Relaxed structures from a DFT study of CF3C(O)CC(CF)O adsorbed on Al-terminated θ-CuAl2(001)

They can include metastable forms and reference structures, such as a clean host or a free molecule. Learned potentials proposed many of the starting structures, and made any amorphous part.

A slab (Al80C5Cu30F4O2), relaxed in rev-vdW-DF2 with the first 60 atoms held:
121
Lattice="13.5152 0 0 0 13.5152 0 0 0 25" pbc="T T F"
Al 2.275 0.068 6
Al 5.474 0.428 6
Al 13.447 2.275 6
Al 3.131 2.635 6
Al 7.681 2.771 6
Al 10.88 3.131 6
Al 5.338 4.978 6
Al 8.537 5.338 6
Al 13.087 5.474 6
Al 2.771 5.834 6
Al 10.744 7.681 6
Al 0.428 8.041 6
Al 4.978 8.177 6
Al 8.177 8.537 6
Al 2.635 10.384 6
Al 5.834 10.744 6
Al 10.384 10.88 6
Al 0.068 11.24 6
Al 8.041 13.087 6
Al 11.24 13.447 6
Cu 0 0 7.218
Cu 9.461 1.352 7.218
Cu 5.406 2.703 7.218
Cu 1.352 4.055 7.218
Cu 10.812 5.406 7.218
Cu 6.758 6.758 7.218
Cu 2.703 8.109 7.218
Cu 12.164 9.461 7.218
Cu 8.109 10.812 7.218
Cu 4.055 12.164 7.218
Al 3.987 0.924 8.435
Al 7.186 1.284 8.435
Al 11.736 1.419 8.435
Al 1.419 1.779 8.435
Al 9.393 3.627 8.435
Al 12.591 3.987 8.435
Al 3.627 4.122 8.435
Al 6.826 4.482 8.435
Al 1.284 6.33 8.435
Al 4.482 6.69 8.435
Al 9.033 6.826 8.435
Al 12.232 7.186 8.435
Al 6.69 9.033 8.435
Al 9.889 9.393 8.435
Al 0.924 9.529 8.435
Al 4.122 9.889 8.435
Al 12.096 11.736 8.435
Al 1.779 12.096 8.435
Al 6.33 12.232 8.435
Al 9.529 12.591 8.435
Cu 0 0 9.653
Cu 9.461 1.352 9.653
Cu 5.406 2.703 9.653
Cu 1.352 4.055 9.653
Cu 10.812 5.406 9.653
Cu 6.758 6.758 9.653
Cu 2.703 8.109 9.653
Cu 12.164 9.461 9.653
Cu 8.109 10.812 9.653
Cu 4.055 12.164 9.653
Al 2.307 0.098 10.761
Al 3.151 2.63 10.812
Al 7.656 2.755 10.837
Al 10.914 3.119 10.817
Al 5.334 4.994 10.819
Al 8.503 5.301 10.791
Al 13.103 5.462 10.815
Al 2.807 5.829 10.799
Al 10.711 7.683 10.805
Al 0.42 7.995 10.784
Al 8.15 8.538 10.801
Al 2.65 10.376 10.779
Al 10.385 10.93 10.784
Al 0.104 11.245 10.814
Al 7.984 13.094 10.774
Al 11.236 13.45 10.812
Al 5.435 0.401 10.926
Al 13.482 2.267 10.873
Al 4.973 8.205 10.898
Al 5.831 10.709 10.893
Cu 0.003 0.017 12.138
Cu 9.469 1.375 12.107
Cu 1.4 4.011 12.146
Cu 10.837 5.387 12.122
Cu 2.677 8.106 12.094
Cu 12.17 9.471 12.111
Cu 8.112 10.768 12.102
Cu 4.058 12.116 12.091
Cu 5.365 2.648 12.204
Cu 6.73 6.826 12.175
Al 1.76 1.669 13.032
Al 9.968 9.353 13.046
Al 0.862 9.588 13.045
Al 7.201 1.148 13.053
Al 11.738 1.468 13.098
Al 9.281 3.671 13.053
Al 12.615 3.934 13.1
Al 3.705 4.321 13.073
Al 6.787 4.5 13.122
Al 1.319 6.29 13.108
Al 9.095 6.787 13.064
Al 12.346 7.147 13.059
Al 11.958 11.798 13.061
Al 1.762 12.157 13.082
Al 9.444 12.624 13.114
Al 6.403 12.133 13.242
Al 4.488 6.853 13.299
Al 3.455 10.069 13.395
Al 4.213 0.679 13.536
Al 7.386 8.84 13.518
F 4.666 7.832 14.922
C 4.516 9.417 14.882
C 5.659 11.474 14.968
C 5.724 10.022 15.114
O 4.54 0.055 15.204
O 6.902 9.373 15.156
C 4.839 12.343 15.63
F 2.795 11.85 16.746
C 4.134 12.044 16.953
F 4.613 10.954 17.581
F 4.25 13.089 17.806

A slab (Al80C5Cu30F4O2), relaxed in rev-vdW-DF2 with the first 60 atoms held:
121
Lattice="13.5152 0 0 0 13.5152 0 0 0 25" pbc="T T F"
Al 2.275 0.068 6
Al 5.474 0.428 6
Al 13.447 2.275 6
Al 3.131 2.635 6
Al 7.681 2.771 6
Al 10.88 3.131 6
Al 5.338 4.978 6
Al 8.537 5.338 6
Al 13.087 5.474 6
Al 2.771 5.834 6
Al 10.744 7.681 6
Al 0.428 8.041 6
Al 4.978 8.177 6
Al 8.177 8.537 6
Al 2.635 10.384 6
Al 5.834 10.744 6
Al 10.384 10.88 6
Al 0.068 11.24 6
Al 8.041 13.087 6
Al 11.24 13.447 6
Cu 0 0 7.218
Cu 9.461 1.352 7.218
Cu 5.406 2.703 7.218
Cu 1.352 4.055 7.218
Cu 10.812 5.406 7.218
Cu 6.758 6.758 7.218
Cu 2.703 8.109 7.218
Cu 12.164 9.461 7.218
Cu 8.109 10.812 7.218
Cu 4.055 12.164 7.218
Al 3.987 0.924 8.435
Al 7.186 1.284 8.435
Al 11.736 1.419 8.435
Al 1.419 1.779 8.435
Al 9.393 3.627 8.435
Al 12.591 3.987 8.435
Al 3.627 4.122 8.435
Al 6.826 4.482 8.435
Al 1.284 6.33 8.435
Al 4.482 6.69 8.435
Al 9.033 6.826 8.435
Al 12.232 7.186 8.435
Al 6.69 9.033 8.435
Al 9.889 9.393 8.435
Al 0.924 9.529 8.435
Al 4.122 9.889 8.435
Al 12.096 11.736 8.435
Al 1.779 12.096 8.435
Al 6.33 12.232 8.435
Al 9.529 12.591 8.435
Cu 0 0 9.653
Cu 9.461 1.352 9.653
Cu 5.406 2.703 9.653
Cu 1.352 4.055 9.653
Cu 10.812 5.406 9.653
Cu 6.758 6.758 9.653
Cu 2.703 8.109 9.653
Cu 12.164 9.461 9.653
Cu 8.109 10.812 9.653
Cu 4.055 12.164 9.653
Al 5.452 0.431 10.804
Al 13.448 2.281 10.773
Al 7.675 2.812 10.77
Al 10.89 3.14 10.847
Al 8.512 5.33 10.785
Al 13.105 5.511 10.784
Al 2.814 5.811 10.766
Al 10.742 7.672 10.831
Al 4.972 8.154 10.832
Al 8.189 8.499 10.823
Al 2.626 10.419 10.805
Al 5.816 10.697 10.779
Al 10.407 10.877 10.83
Al 0.096 11.255 10.796
Al 8.014 13.089 10.795
Al 11.242 13.414 10.792
Al 2.291 0.11 10.883
Al 3.131 2.617 10.899
Al 5.34 4.917 10.938
Al 0.432 8.049 10.851
Cu 0.022 0.037 12.103
Cu 9.489 1.371 12.12
Cu 5.406 2.636 12.134
Cu 1.345 4.046 12.097
Cu 10.776 5.403 12.136
Cu 2.68 8.158 12.12
Cu 12.194 9.449 12.146
Cu 8.177 10.756 12.113
Cu 4.059 12.194 12.141
Cu 6.705 6.712 12.164
Al 9.102 3.726 13.029
Al 4.351 6.579 13.038
Al 7.291 1.249 13.06
Al 11.726 1.467 13.059
Al 12.551 4.034 13.082
Al 1.352 6.312 13.115
Al 8.968 6.786 13.133
Al 12.356 7.121 13.071
Al 6.622 9.042 13.071
Al 9.899 9.243 13.076
Al 0.997 9.779 13.057
Al 4.143 9.902 13.096
Al 12.133 11.745 13.104
Al 6.473 12.136 13.055
Al 9.634 12.566 13.068
Al 3.497 4.059 13.278
Al 1.827 12.294 13.289
Al 0.876 2.017 13.373
Al 4.779 0.569 13.525
Al 6.57 4.522 13.479
C 2.046 1.392 14.807
F 1.903 13.36 14.91
C 3.878 3.078 14.966
C 3.35 1.722 15.106
O 5.845 4.429 15.135
O 4.275 0.733 15.232
C 5.014 3.495 15.606
F 6.633 2.127 16.689
C 5.541 2.919 16.917
F 4.63 2.183 17.58
F 5.945 3.911 17.747

A slab (Al80C5Cu30F4O2), relaxed in rev-vdW-DF2 with the first 60 atoms held:
121
Lattice="13.5152 0 0 0 13.5152 0 0 0 25" pbc="T T F"
Al 2.275 0.068 6
Al 5.474 0.428 6
Al 13.447 2.275 6
Al 3.131 2.635 6
Al 7.681 2.771 6
Al 10.88 3.131 6
Al 5.338 4.978 6
Al 8.537 5.338 6
Al 13.087 5.474 6
Al 2.771 5.834 6
Al 10.744 7.681 6
Al 0.428 8.041 6
Al 4.978 8.177 6
Al 8.177 8.537 6
Al 2.635 10.384 6
Al 5.834 10.744 6
Al 10.384 10.88 6
Al 0.068 11.24 6
Al 8.041 13.087 6
Al 11.24 13.447 6
Cu 0 0 7.218
Cu 9.461 1.352 7.218
Cu 5.406 2.703 7.218
Cu 1.352 4.055 7.218
Cu 10.812 5.406 7.218
Cu 6.758 6.758 7.218
Cu 2.703 8.109 7.218
Cu 12.164 9.461 7.218
Cu 8.109 10.812 7.218
Cu 4.055 12.164 7.218
Al 3.987 0.924 8.435
Al 7.186 1.284 8.435
Al 11.736 1.419 8.435
Al 1.419 1.779 8.435
Al 9.393 3.627 8.435
Al 12.591 3.987 8.435
Al 3.627 4.122 8.435
Al 6.826 4.482 8.435
Al 1.284 6.33 8.435
Al 4.482 6.69 8.435
Al 9.033 6.826 8.435
Al 12.232 7.186 8.435
Al 6.69 9.033 8.435
Al 9.889 9.393 8.435
Al 0.924 9.529 8.435
Al 4.122 9.889 8.435
Al 12.096 11.736 8.435
Al 1.779 12.096 8.435
Al 6.33 12.232 8.435
Al 9.529 12.591 8.435
Cu 0 0 9.653
Cu 9.461 1.352 9.653
Cu 5.406 2.703 9.653
Cu 1.352 4.055 9.653
Cu 10.812 5.406 9.653
Cu 6.758 6.758 9.653
Cu 2.703 8.109 9.653
Cu 12.164 9.461 9.653
Cu 8.109 10.812 9.653
Cu 4.055 12.164 9.653
Al 2.268 0.057 10.836
Al 5.491 0.411 10.811
Al 13.439 2.266 10.828
Al 3.117 2.612 10.819
Al 7.687 2.815 10.81
Al 10.914 3.127 10.801
Al 5.295 5.001 10.784
Al 8.546 5.37 10.788
Al 13.082 5.498 10.812
Al 2.752 5.839 10.841
Al 0.405 8.018 10.798
Al 5.002 8.197 10.799
Al 2.61 10.383 10.831
Al 5.845 10.72 10.797
Al 10.413 10.896 10.767
Al 8.028 13.085 10.819
Al 11.248 13.429 10.766
Al 8.233 8.522 10.878
Al 0.048 11.233 10.853
Al 10.742 7.686 10.969
Cu 9.448 1.374 12.117
Cu 5.396 2.689 12.124
Cu 1.349 4.057 12.128
Cu 10.809 5.415 12.125
Cu 6.768 6.785 12.108
Cu 2.722 8.111 12.131
Cu 12.16 9.45 12.118
Cu 8.122 10.812 12.116
Cu 4.054 12.131 12.129
Cu 13.497 13.471 12.17
Al 9.74 12.646 12.985
Al 3.93 0.912 13.078
Al 7.146 1.178 13.065
Al 11.746 1.449 13.102
Al 1.453 1.767 13.093
Al 9.352 3.613 13.066
Al 12.585 3.957 13.098
Al 3.647 4.2 13.068
Al 6.797 4.46 13.056
Al 1.126 6.382 13.054
Al 4.495 6.679 13.096
Al 0.917 9.487 13.105
Al 4.342 9.817 13.056
Al 1.772 11.973 13.08
Al 6.322 12.203 13.116
Al 6.864 8.993 13.287
Al 10.039 9.988 13.304
Al 8.839 6.301 13.368
Al 12.16 7.177 13.403
Al 12.278 11.697 13.457
C 9.087 7.625 14.776
O 11.34 7.308 15.001
F 7.928 8.597 14.954
C 10.309 8.178 15.112
C 10.624 9.594 15.136
O 12.323 11.273 15.226
C 11.702 10.2 15.707
F 0.103 9.125 16.597
C 12.408 9.665 16.948
F 11.706 8.707 17.581
F 12.662 10.651 17.839

A slab (Al80C5Cu30F4O2), relaxed in rev-vdW-DF2 with the first 60 atoms held:
121
Lattice="13.5152 0 0 0 13.5152 0 0 0 25" pbc="T T F"
Al 2.275 0.068 6
Al 5.474 0.428 6
Al 13.447 2.275 6
Al 3.131 2.635 6
Al 7.681 2.771 6
Al 10.88 3.131 6
Al 5.338 4.978 6
Al 8.537 5.338 6
Al 13.087 5.474 6
Al 2.771 5.834 6
Al 10.744 7.681 6
Al 0.428 8.041 6
Al 4.978 8.177 6
Al 8.177 8.537 6
Al 2.635 10.384 6
Al 5.834 10.744 6
Al 10.384 10.88 6
Al 0.068 11.24 6
Al 8.041 13.087 6
Al 11.24 13.447 6
Cu 0 0 7.218
Cu 9.461 1.352 7.218
Cu 5.406 2.703 7.218
Cu 1.352 4.055 7.218
Cu 10.812 5.406 7.218
Cu 6.758 6.758 7.218
Cu 2.703 8.109 7.218
Cu 12.164 9.461 7.218
Cu 8.109 10.812 7.218
Cu 4.055 12.164 7.218
Al 3.987 0.924 8.435
Al 7.186 1.284 8.435
Al 11.736 1.419 8.435
Al 1.419 1.779 8.435
Al 9.393 3.627 8.435
Al 12.591 3.987 8.435
Al 3.627 4.122 8.435
Al 6.826 4.482 8.435
Al 1.284 6.33 8.435
Al 4.482 6.69 8.435
Al 9.033 6.826 8.435
Al 12.232 7.186 8.435
Al 6.69 9.033 8.435
Al 9.889 9.393 8.435
Al 0.924 9.529 8.435
Al 4.122 9.889 8.435
Al 12.096 11.736 8.435
Al 1.779 12.096 8.435
Al 6.33 12.232 8.435
Al 9.529 12.591 8.435
Cu 0 0 9.653
Cu 9.461 1.352 9.653
Cu 5.406 2.703 9.653
Cu 1.352 4.055 9.653
Cu 10.812 5.406 9.653
Cu 6.758 6.758 9.653
Cu 2.703 8.109 9.653
Cu 12.164 9.461 9.653
Cu 8.109 10.812 9.653
Cu 4.055 12.164 9.653
Al 2.272 0.076 10.82
Al 5.485 0.414 10.836
Al 13.391 2.298 10.79
Al 3.102 2.618 10.823
Al 7.708 2.793 10.754
Al 5.322 4.958 10.845
Al 2.772 5.829 10.786
Al 0.453 8.05 10.774
Al 5.002 8.226 10.779
Al 2.64 10.397 10.844
Al 5.854 10.741 10.802
Al 10.389 10.905 10.818
Al 0.085 11.239 10.816
Al 8.024 13.101 10.816
Al 11.224 13.453 10.816
Al 10.847 3.147 10.885
Al 8.539 5.381 10.864
Al 13.116 5.51 10.873
Al 10.771 7.697 10.885
Al 8.201 8.506 10.903
Cu 5.372 2.678 12.136
Cu 10.851 5.445 12.054
Cu 6.685 6.753 12.053
Cu 2.755 8.159 12.094
Cu 12.164 9.489 12.13
Cu 8.145 10.787 12.128
Cu 4.059 12.156 12.133
Cu 13.506 13.508 12.109
Cu 9.444 1.443 12.169
Cu 1.279 4.051 12.156
Al 7.059 4.203 12.99
Al 3.866 0.936 13.081
Al 7.154 1.189 13.094
Al 11.777 1.438 13.077
Al 1.368 1.776 13.122
Al 3.615 4.178 13.085
Al 4.453 6.684 13.089
Al 9.909 9.313 13.121
Al 0.968 9.565 13.107
Al 4.323 9.846 13.06
Al 12.007 11.775 13.087
Al 1.758 12.056 13.098
Al 6.349 12.202 13.13
Al 9.53 12.625 13.112
Al 1.514 6.306 13.167
Al 12.64 7.362 13.217
Al 6.813 9.047 13.314
Al 12.584 3.959 13.368
Al 9.571 3.392 13.966
C 10.925 4.853 13.989
Al 7.743 6.413 14.161
C 10.758 6.199 14.527
C 9.53 6.822 14.68
O 11.872 6.944 14.75
O 7.707 8.259 14.738
C 9.209 8.268 14.827
F 9.23 2.612 15.428
C 9.528 8.998 16.126
F 8.948 10.237 16.143
F 10.86 9.184 16.27
F 9.082 8.343 17.224
